Relaxed point defects in SrTa4O11 (P6322)

Each is one defect in a periodic cell, named by the atoms that it adds and removes. Nearby atoms may have rearranged, and its site needn't be the most stable one. Unless it was free, the lattice is the bulk crystal's, which may come from another functional.

One O vacancy (O65Sr6Ta24, charge +2), loosely relaxed in r2SCAN:
95
Lattice="9.3953 5.4244 0 0 10.8488 0 0 0 12.3557" pbc="T T T"
Ta 1.155 2.25 0.006
Ta 4.289 3.497 -0.001
O 4.5 5.405 0.012
O 2.326 6.802 0.003
O 8.672 6.969 0.003
O 5.442 12.238 0.013
Ta 7.31 12.682 0.001
O 9.058 15.338 0.004
O 3.02 9.146 0.366
O 6.371 14.518 0.359
O 9.385 9.17 0.498
O 1.512 1.862 1.865
O 4.093 3.042 1.869
O 0.609 5.796 1.89
O 6.899 5.773 1.861
O 4.664 7.473 1.882
O 0.976 8.496 1.926
O 7.224 8.499 1.912
O 3.756 11.149 1.877
O 7.831 12.898 1.857
Sr 6.257 3.625 3.083
Ta 6.26 7.23 3.097
Sr 3.123 9.029 3.119
Sr 9.383 9.038 3.121
Ta 3.137 12.611 3.1
Ta 9.389 12.667 3.119
O 2.165 3.051 4.227
O 4.709 12.833 4.247
O 5.643 5.756 4.256
O 1.568 7.425 4.28
O 7.831 7.417 4.261
O 5.297 8.488 4.267
O 2.521 11.166 4.265
O 8.768 11.187 4.259
O 8.413 13.931 4.261
O 9.393 9.031 5.736
O 6.255 14.454 5.745
O 3.127 9.031 5.762
O 0.754 1.318 6.167
Ta 2.018 3.484 6.16
O 3.907 4.071 6.163
O 1.583 5.414 6.164
Ta 5.378 5.417 6.178
O 7.822 5.416 6.183
O 3.897 6.733 6.187
Ta 2.023 7.345 6.187
Ta 8.268 7.356 6.17
Ta 5.151 8.92 6.176
O 0.755 9.513 6.183
O 7.043 9.5 6.172
Ta 2.216 10.839 6.18
O 4.737 10.845 6.176
Ta 8.498 10.847 6.172
O 7.037 12.185 6.176
Ta 5.141 12.782 6.175
Ta 8.268 14.329 6.176
O 0.002 7.228 6.608
O 6.256 7.226 6.608
O 3.125 12.644 6.592
O 1.574 3.421 8.067
O 5.643 5.07 8.108
O 2.171 7.77 8.108
O 8.423 7.771 8.084
O 4.718 8.844 8.097
O 2.519 10.51 8.088
O 8.777 10.513 8.086
O 5.304 13.192 8.09
O 7.834 14.257 8.096
Sr 3.116 1.8 9.243
Ta 9.381 9.036 9.23
Ta 3.141 9.05 9.246
Sr 9.391 12.663 9.229
Sr 6.259 7.216 9.259
Ta 6.272 14.453 9.258
O 0.959 2.339 10.422
O 4.679 3.351 10.474
O 0.588 5.092 10.476
O 6.932 5.065 10.487
O 4.084 7.776 10.471
O 7.817 8.829 10.45
O 1.54 8.922 10.466
O 3.759 10.516 10.47
O 7.248 13.194 10.48
O 6.275 7.153 11.95
O 9.342 12.662 11.926
O 3.011 12.516 11.981
O 2.302 4.008 12.338
Ta 7.34 5.452 12.348
O 5.495 9.427 12.345
O 7.705 10.808 12.348
Ta 0.886 5.473 12.351
Ta 4.263 7.339 12.354
Ta 1.13 8.71 12.351
Ta 7.403 8.827 12.353
Ta 4.144 10.804 12.351

One O vacancy (O65Sr6Ta24, charge +1, atomic moments summing to 0.6 μB), loosely relaxed in r2SCAN:
95
Lattice="9.3953 5.4244 0 0 10.8488 0 0 0 12.3557" pbc="T T T"
Ta 1.16 2.182 0.002
Ta 4.281 3.495 0
O 4.508 5.41 0.007
Ta 1.156 8.767 0
O 5.445 12.208 0.019
Ta 7.305 12.686 0.001
O 8.928 15.231 0.008
O 3.082 9.073 0.399
O 6.339 14.5 0.372
O 9.379 9.133 0.472
O 1.531 1.915 1.888
O 4.097 3.061 1.888
O 0.611 5.788 1.897
O 6.905 5.766 1.877
O 4.671 7.438 1.898
O 0.975 8.51 1.93
O 7.223 8.496 1.912
O 3.735 11.163 1.896
O 7.821 12.88 1.872
Sr 6.262 3.622 3.081
Ta 6.264 7.221 3.088
Sr 3.132 9.031 3.111
Sr 9.388 9.038 3.106
Ta 3.138 12.63 3.096
Ta 9.39 12.669 3.104
O 2.165 3.063 4.245
O 5.648 5.753 4.261
O 1.573 7.429 4.276
O 7.839 7.42 4.263
O 5.302 8.488 4.268
O 2.523 11.174 4.271
O 8.776 11.19 4.261
O 4.715 12.843 4.256
O 8.417 13.929 4.263
O 0 3.611 5.741
O 6.26 14.456 5.749
O 3.131 9.034 5.759
O 0.756 1.322 6.173
Ta 2.02 3.487 6.165
O 3.91 4.074 6.17
O 1.587 5.418 6.166
Ta 5.381 5.419 6.179
O 7.828 5.418 6.184
O 3.898 6.734 6.182
Ta 2.024 7.349 6.181
Ta 8.27 7.36 6.17
Ta 5.154 8.922 6.173
O 0.757 9.516 6.177
O 7.045 9.505 6.17
Ta 2.217 10.842 6.178
O 4.741 10.848 6.175
Ta 8.504 10.849 6.173
O 7.041 12.186 6.177
Ta 5.143 12.785 6.177
Ta 8.271 14.33 6.179
O 0.005 7.23 6.604
O 6.259 7.229 6.604
O 3.128 12.647 6.594
O 1.577 3.424 8.07
O 5.648 5.074 8.101
O 2.167 7.77 8.097
O 8.423 7.777 8.082
O 4.722 8.843 8.09
O 2.522 10.509 8.081
O 8.782 10.517 8.084
O 5.305 13.194 8.088
O 7.842 14.258 8.093
Sr 3.124 1.806 9.249
Ta 3.141 9.044 9.249
Ta 9.384 9.038 9.242
Sr 9.394 12.669 9.246
Sr 6.261 7.215 9.262
Ta 6.272 14.459 9.269
O 0.966 2.345 10.415
O 7.814 8.831 10.445
O 4.685 3.382 10.46
O 0.588 5.097 10.465
O 6.925 5.067 10.469
O 4.083 7.765 10.453
O 1.547 8.906 10.456
O 3.742 10.516 10.452
O 7.234 13.181 10.47
O 6.268 7.161 11.933
O 9.347 12.678 11.936
O 3.082 12.61 11.96
O 2.3 4.023 12.343
Ta 7.323 5.433 12.35
Ta 0.883 5.465 12.35
O 2.32 6.804 12.349
Ta 7.377 8.837 12.35
O 5.472 9.428 12.347
Ta 4.047 10.821 12.35
O 7.725 10.81 12.346
O 8.669 6.915 12.353
Ta 4.268 7.348 12.352

One interstitial O atom (O67Sr6Ta24, charge -2), loosely relaxed in r2SCAN:
97
Lattice="9.3953 5.4244 0 0 10.8488 0 0 0 12.3557" pbc="T T T"
Ta 4.247 3.525 0.035
O 2.392 4.151 0.042
Ta 0.919 5.401 0.038
Ta 4.214 7.337 0.038
O 5.482 9.494 0.008
O 7.84 10.845 0.008
O 5.478 12.214 0.004
Ta 1.012 1.706 0.074
O 4.573 5.428 0.06
Ta 7.424 5.44 0.081
O 2.373 6.717 0.06
Ta 0.991 9.099 0.072
O 0.028 3.595 0.484
O 6.256 3.66 0.475
O 3.11 9.023 0.483
O 0.005 10.841 0.765
O 1.544 1.942 1.912
O 6.944 5.785 1.914
O 0.917 8.53 1.909
O 7.217 8.51 1.916
O 3.769 11.189 1.918
O 7.808 12.844 1.916
O 4.076 3.098 1.965
O 0.639 5.763 1.968
O 4.67 7.406 1.969
Sr 0.005 3.614 3.08
Sr 6.256 3.618 3.079
Ta 6.261 7.266 3.098
Sr 3.131 9.033 3.082
Ta 3.165 12.639 3.099
Ta 9.364 12.634 3.102
O 2.155 3.052 4.279
O 5.674 5.76 4.277
O 1.566 7.453 4.277
O 7.85 7.454 4.292
O 5.305 8.514 4.292
O 2.532 11.168 4.293
O 8.763 11.182 4.291
O 4.722 12.842 4.29
O 8.407 13.917 4.292
O 0.002 3.614 5.774
O 3.131 9.035 5.774
O 6.26 14.462 5.773
O 0.765 1.32 6.189
Ta 2.017 3.485 6.19
O 3.903 4.087 6.178
O 1.593 5.424 6.177
Ta 5.379 5.426 6.191
O 7.849 5.425 6.188
O 3.898 6.746 6.176
Ta 2.01 7.365 6.19
Ta 8.278 7.367 6.206
Ta 5.141 8.916 6.22
O 0.768 9.511 6.188
O 7.038 9.508 6.216
Ta 2.237 10.845 6.207
O 4.724 10.846 6.219
Ta 8.504 10.841 6.224
O 7.03 12.174 6.22
Ta 5.149 12.792 6.224
Ta 8.275 14.339 6.207
O 0 7.231 6.611
O 6.265 7.23 6.611
O 3.129 12.652 6.611
O 1.586 3.404 8.092
O 5.658 5.093 8.093
O 2.157 7.773 8.091
O 8.435 7.757 8.107
O 4.7 8.799 8.095
O 2.502 10.508 8.108
O 8.818 10.511 8.094
O 5.275 13.228 8.094
O 7.854 14.275 8.106
Sr 3.132 1.811 9.328
Ta 0.019 3.594 9.338
Ta 6.272 3.64 9.342
Sr 0.005 7.228 9.328
Sr 6.262 7.222 9.333
Ta 3.114 9.031 9.335
O 7.74 8.988 10.368
O 3.921 10.494 10.367
O 7.131 13.055 10.366
O 0.938 2.311 10.474
O 4.668 3.47 10.451
O 0.664 5.066 10.45
O 6.931 5.073 10.478
O 4.059 7.73 10.454
O 1.545 8.869 10.477
O 0.059 7.201 11.948
O 3.119 1.875 11.963
O 8.436 7.108 12.001
O 6.208 7.181 11.972
O 1.944 10.832 12.003
O 8.418 14.587 12.017
Ta 7.386 8.899 12.319
Ta 4.017 10.85 12.32
Ta 7.388 12.795 12.321

One interstitial O atom (O67Sr6Ta24, charge -1, atomic moments summing to 0.9 μB), loosely relaxed in r2SCAN:
97
Lattice="9.3953 5.4244 0 0 10.8488 0 0 0 12.3557" pbc="T T T"
Ta 4.289 3.453 0.03
O 2.525 4.359 0.039
Ta 0.874 5.442 0.027
Ta 4.219 7.437 0.038
Ta 1.069 8.962 0.041
O 7.828 10.827 0.039
O 5.444 12.258 0
Ta 0.974 1.635 0.086
O 4.385 5.444 0.056
Ta 7.488 5.41 0.097
O 2.276 6.92 0.051
O 0.155 3.607 0.43
O 6.23 3.714 0.446
O 3.142 9.07 0.521
O 0.025 10.818 0.753
O 1.544 1.93 1.908
O 0.614 5.773 1.944
O 6.953 5.768 1.919
O 0.914 8.506 1.91
O 7.244 8.506 1.901
O 3.786 11.205 1.909
O 7.786 12.852 1.906
O 4.081 3.099 1.958
O 4.681 7.418 1.964
Sr 0.019 3.618 3.082
Sr 6.249 3.62 3.102
Ta 6.272 7.246 3.102
Sr 3.131 9.039 3.102
Ta 3.16 12.641 3.108
Ta 9.356 12.644 3.114
O 2.16 3.059 4.277
O 5.672 5.764 4.276
O 1.559 7.447 4.274
O 7.853 7.451 4.285
O 5.314 8.509 4.283
O 2.53 11.172 4.288
O 8.768 11.18 4.289
O 4.717 12.844 4.293
O 8.403 13.922 4.289
O 0.005 3.609 5.772
O 3.133 9.036 5.765
O 6.26 14.462 5.774
O 0.769 1.324 6.188
Ta 2.016 3.481 6.195
O 3.898 4.093 6.187
O 1.584 5.42 6.186
Ta 5.374 5.422 6.198
O 7.854 5.425 6.187
O 3.898 6.745 6.17
Ta 2.013 7.361 6.187
Ta 8.275 7.367 6.203
Ta 5.149 8.914 6.204
O 0.771 9.509 6.185
O 7.044 9.499 6.207
Ta 2.235 10.848 6.2
O 4.728 10.842 6.215
Ta 8.513 10.836 6.227
O 7.035 12.17 6.219
Ta 5.159 12.784 6.228
Ta 8.278 14.342 6.206
O 0.001 7.23 6.616
O 6.263 7.225 6.61
O 3.134 12.651 6.615
O 1.579 3.395 8.102
O 5.661 5.092 8.102
O 8.427 7.748 8.108
O 2.167 7.777 8.084
O 4.705 8.799 8.09
O 2.503 10.517 8.107
O 8.808 10.487 8.099
O 5.288 13.228 8.098
O 7.86 14.273 8.108
Sr 3.131 1.823 9.309
Ta 0.016 3.561 9.34
Ta 6.294 3.643 9.334
Sr 0.004 7.204 9.29
Sr 6.256 7.208 9.332
Ta 3.129 9.046 9.299
O 7.734 8.953 10.396
O 3.924 10.513 10.372
O 7.129 13.052 10.38
O 0.905 2.254 10.48
O 4.68 3.472 10.456
O 0.666 5.042 10.453
O 6.992 5.054 10.489
O 4.064 7.762 10.461
O 1.554 8.842 10.456
O 0.011 7.166 11.894
O 3.067 1.924 11.988
O 6.15 7.076 11.997
O 1.957 10.803 12.001
O 8.399 7.138 12.092
O 8.442 14.54 12.082
Ta 7.368 8.907 12.332
O 5.465 9.452 12.337
Ta 3.991 10.874 12.315
Ta 7.376 12.798 12.327
